Relaxed crystal structures

Na2PO3 (C2/m), relaxed in HSE06:
{"group": "C2/m", "cell": {"a": 5.891, "b": 9.051, "c": 6.691, "beta": 114.02}, "sites": [["Na", "4g", 0, 0.1638, 0], ["Na", "4h", 0, 0.2964, 0.5], ["P", "4i", 0.4387, 0, 0.8245], ["O", "4i", 0.3251, 0, 0.2205], ["O", "8j", 0.2086, 0.3569, 0.2551]]}
